Relaxed crystal structures

DyTaO4 (C2/c), relaxed in r2SCAN:
{"group": "C2/c", "cell": {"a": 6.985, "b": 10.946, "c": 5.058, "beta": 130.72}, "sites": [["Dy", "4e", 0, 0.1312, 0.25], ["Ta", "4e", 0, 0.6022, 0.25], ["O", "8f", 0.1576, 0.2899, 0.6603], ["O", "8f", 0.2432, 0.4686, 0.2117]]}
